Relaxed surfaces of ZrTaC2 (P63/mmc)

Miller indices refer to the conventional cell with roughly a = 3.2 Å, c = 10.8 Å. A slab's termination, or an adsorbate's site, needn't be the most stable one. Unless it was free, the lattice is the bulk crystal's, which may come from another functional.

A (11-28) slab (44 C, 22 Ta and 22 Zr atoms), relaxed in r2SCAN:
88
Lattice="5.5636 0 0 0 16.7376 0 0 0 25.3593" pbc="T T F"
C 2.021 2.006 7.581
C 1.765 5.92 7.559
Zr 2.681 8.307 7.627
C 3.543 10.375 7.581
C 3.799 14.289 7.559
Zr 2.883 16.676 7.627
Ta 1.073 4.011 7.756
Ta 4.49 12.379 7.756
C 4.66 0.649 8.526
C 4.762 4.555 8.473
C 0.904 9.018 8.526
C 0.801 12.924 8.473
Zr 0.073 6.888 8.643
Zr 5.491 15.257 8.643
Ta 3.722 2.711 8.73
Ta 1.842 11.08 8.73
C 3.718 7.787 9.497
C 1.846 16.156 9.497
Ta 0.902 1.431 9.55
C 1.909 3.588 9.628
Zr 2.842 5.693 9.591
Ta 4.661 9.8 9.55
C 3.654 11.957 9.628
Zr 2.722 14.062 9.591
Ta 3.687 0.222 10.639
C 4.635 2.292 10.617
C 0.946 6.533 10.633
Ta 1.876 8.591 10.639
C 0.929 10.66 10.617
C 4.618 14.902 10.633
Zr 0.028 4.434 10.709
Zr 5.536 12.803 10.709
C 1.843 1.069 11.58
Ta 4.63 7.373 11.605
C 3.721 9.438 11.58
Ta 0.933 15.741 11.605
Zr 2.788 3.193 11.692
C 3.728 5.311 11.699
Zr 2.776 11.562 11.692
C 1.836 13.68 11.699
C 0.934 8.188 12.629
C 4.63 16.557 12.629
Zr 0 1.943 12.68
C 0.934 4.067 12.731
Ta 1.871 6.127 12.68
Zr 0 10.312 12.68
C 4.63 12.435 12.731
Ta 3.692 14.496 12.68
Zr 2.776 0.693 13.668
C 3.728 6.943 13.66
Zr 2.788 9.062 13.668
C 1.836 15.312 13.66
C 3.721 2.816 13.78
Ta 4.63 4.882 13.754
C 1.843 11.185 13.78
Ta 0.933 13.251 13.754
C 0.929 1.594 14.742
Ta 1.876 3.663 14.72
C 0.946 5.722 14.726
Zr 0.028 7.82 14.65
C 4.635 9.963 14.742
Ta 3.687 12.032 14.72
C 4.618 14.09 14.726
Zr 5.536 16.189 14.65
C 3.654 0.298 15.731
C 1.909 8.667 15.731
Ta 4.661 2.455 15.809
Zr 2.842 6.562 15.768
Ta 0.902 10.823 15.809
Zr 2.722 14.93 15.768
C 3.718 4.467 15.862
C 1.846 12.836 15.862
Ta 1.842 1.175 16.629
Ta 3.722 9.543 16.629
Zr 0.073 5.367 16.716
Zr 5.491 13.735 16.716
C 0.904 3.236 16.833
C 4.66 11.605 16.833
C 4.762 7.699 16.887
C 0.801 16.068 16.887
Ta 1.073 8.244 17.603
Ta 4.49 16.613 17.603
Zr 2.681 3.947 17.732
Zr 2.883 12.316 17.732
C 3.543 1.88 17.778
C 1.765 6.335 17.801
C 2.021 10.249 17.778
C 3.799 14.704 17.801

A (10-11) slab (32 C, 16 Ta and 16 Zr atoms), relaxed in r2SCAN:
64
Lattice="3.2121 0 0 0 22.163 0 0 0 25.7709" pbc="T T F"
Zr 0 5.17 7.659
Ta 1.606 2.246 8.009
Ta 0 13.361 8.028
C 0 0.784 8.183
C 1.606 11.896 8.191
C 1.606 6.204 8.684
Zr 1.606 21.448 8.839
Zr 0 10.418 8.904
C 1.606 14.56 8.857
C 0 3.429 8.964
C 0 18.129 8.959
C 0 19.631 9.143
C 1.606 8.808 9.402
Ta 0 7.403 9.917
Zr 0 15.741 10.044
Ta 1.606 18.499 10.136
Zr 1.606 4.506 10.305
Ta 0 1.651 10.43
Ta 1.606 12.791 10.409
C 1.606 0.118 10.917
C 0 11.247 10.975
C 1.606 16.717 11.41
C 0 5.596 11.494
Zr 1.606 9.708 11.573
C 0 13.86 11.562
Zr 0 20.79 11.565
C 1.606 2.674 11.686
C 0 8.106 12.053
C 1.606 19.252 12.165
Ta 1.606 6.61 12.677
Ta 0 17.705 12.707
Zr 1.606 14.9 12.801
Zr 0 3.771 12.97
Ta 1.606 0.967 13.064
Ta 0 12.061 13.094
C 0 21.582 13.606
C 1.606 10.565 13.717
C 0 15.998 14.085
C 1.606 4.812 14.209
Zr 0 8.964 14.198
Zr 1.606 20.044 14.206
C 1.606 13.075 14.276
C 0 1.954 14.36
C 1.606 7.424 14.796
C 0 18.554 14.854
Ta 1.606 17.02 15.341
Ta 0 5.881 15.361
Zr 0 14.165 15.466
Ta 0 0.172 15.635
Zr 1.606 2.93 15.726
Ta 1.606 11.268 15.854
C 0 9.863 16.369
C 1.606 21.204 16.628
C 1.606 0.542 16.812
C 1.606 15.242 16.807
C 0 4.111 16.914
Zr 1.606 8.254 16.866
Zr 0 19.387 16.932
C 0 12.467 17.086
C 0 6.775 17.58
C 1.606 17.887 17.588
Ta 1.606 5.31 17.743
Ta 0 16.426 17.762
Zr 1.606 13.501 18.112

A (20-21) slab (32 C, 16 Ta and 16 Zr atoms), relaxed in r2SCAN with the first 27 atoms held:
64
Lattice="3.2121 0 0 1.6061 21.6329 0 0 0 27.644" pbc="T T F"
Ta 3.212 12.82 11.638
Zr 1.606 20.918 11.753
Ta 1.606 7.382 11.868
C 3.212 16.852 12.161
Zr 3.212 4.603 12.443
C 1.606 11.414 12.391
C 3.212 19.426 12.495
C 1.606 13.988 12.724
Ta 1.606 1.825 13.017
Zr 3.212 9.922 13.132
Ta 1.606 18.02 13.247
C 1.606 5.857 13.54
C 3.212 0.419 13.77
Zr 3.212 15.241 13.822
C 1.606 8.43 13.874
C 3.212 2.992 14.104
Ta 1.606 12.462 14.397
Zr 3.212 20.56 14.512
Ta 3.212 7.024 14.627
C 1.606 16.494 14.92
C 3.212 11.056 15.149
Zr 1.606 4.246 15.201
C 1.606 19.068 15.253
C 3.212 13.63 15.483
Ta 3.212 1.467 15.776
Zr 1.606 9.564 15.891
Ta 3.212 17.662 16.006
Ta 1.606 2.475 7.837
C 3.212 0.998 8.177
C 3.212 3.743 8.523
Zr 3.212 21.249 8.986
Ta 1.606 13.099 9.205
C 3.212 11.678 9.546
C 1.606 17.987 9.468
C 1.606 19.497 9.505
Zr 1.606 4.935 9.739
C 3.212 14.392 9.904
Ta 3.212 2.143 10.263
Zr 1.606 10.272 10.433
Ta 3.212 18.42 10.592
C 3.212 6.204 10.774
C 1.606 0.701 10.961
Zr 1.606 15.632 10.994
C 3.212 8.77 11.122
C 1.606 3.368 11.338
C 3.212 5.452 16.306
C 1.606 0.063 16.537
Zr 1.606 14.856 16.526
C 3.212 8.106 16.651
C 1.606 2.614 16.857
Ta 3.212 12.05 17.237
Zr 1.606 20.219 17.206
Ta 1.606 6.66 17.367
C 3.212 16.081 17.705
Zr 3.212 3.884 17.908
C 1.606 10.712 17.92
C 3.212 18.778 18.129
C 1.606 13.371 18.332
Ta 1.606 17.409 18.502
Zr 3.212 9.174 18.61
C 1.606 5.048 19.104
Zr 3.212 14.525 19.22
C 1.606 7.771 19.467
Ta 3.212 6.334 19.801

A (10-12) slab (40 C, 20 Ta and 20 Zr atoms), relaxed in r2SCAN:
80
Lattice="6.4243 0 0 0 12.0837 0 0 0 27.7984" pbc="T T F"
C 6.418 2.561 7.746
C 4.827 6.198 8.482
Ta 6.4 0.805 8.681
C 1.634 11.17 8.681
C 4.799 11.176 8.655
Ta 3.225 0.535 8.815
Zr 4.904 3.728 8.915
C 4.815 7.614 8.902
Zr 1.544 3.519 8.962
Zr 0.029 9.639 8.994
Zr 3.199 9.563 8.97
C 1.609 7.873 9.133
Ta 0.149 6.413 9.547
Ta 3.072 6.376 9.537
C 1.593 1.474 9.967
C 4.821 1.471 9.971
C 0.027 4.273 10.371
C 3.204 4.293 10.379
Ta 1.672 11.504 11.031
Ta 4.769 11.49 11.037
C 3.226 9.886 11.19
C 6.416 9.924 11.181
Zr 3.224 2.277 11.432
Zr 6.421 2.244 11.489
Zr 1.606 8.339 11.513
Zr 4.819 8.275 11.477
C 3.229 6.622 11.629
C 6.408 6.625 11.627
Ta 1.606 5.015 11.85
Ta 4.821 5.017 11.861
C 3.211 0.135 12.444
C 6.422 0.135 12.422
C 1.609 3.007 12.915
C 4.813 3.014 12.902
Ta 3.214 10.201 13.478
Ta 6.421 10.22 13.468
C 1.606 8.626 13.728
C 4.821 8.597 13.705
Zr 1.606 0.919 13.899
Zr 4.818 0.919 13.899
Zr 0 6.965 13.905
Zr 3.212 6.956 13.893
C 1.606 5.295 14.07
C 4.815 5.324 14.093
Ta 3.215 3.701 14.33
Ta 6.423 3.72 14.32
C 1.603 10.914 14.883
C 4.824 10.907 14.896
C 0.002 1.702 15.355
C 3.215 1.702 15.377
Ta 1.607 8.906 15.948
Ta 4.816 8.904 15.937
C 3.229 7.296 16.171
C 6.408 7.299 16.169
Zr 1.606 5.582 16.285
Zr 4.818 5.646 16.321
Zr 3.216 11.677 16.309
Zr 6.413 11.644 16.367
C 3.221 3.997 16.617
C 6.411 4.035 16.608
Ta 1.54 2.417 16.767
Ta 4.867 2.431 16.762
C 0.008 9.627 17.419
C 3.185 9.648 17.428
C 1.619 0.364 17.831
C 4.816 0.366 17.827
Ta 0.14 7.545 18.261
Ta 3.063 7.508 18.251
C 1.603 6.048 18.665
Zr 3.183 4.282 18.804
Zr 0.013 4.358 18.829
Zr 1.668 10.402 18.836
C 4.822 6.307 18.896
Zr 4.732 10.193 18.884
Ta 6.411 1.303 18.983
Ta 3.236 1.032 19.117
C 4.838 2.745 19.144
C 1.578 2.751 19.117
C 4.809 7.723 19.316
C 3.218 11.36 20.053
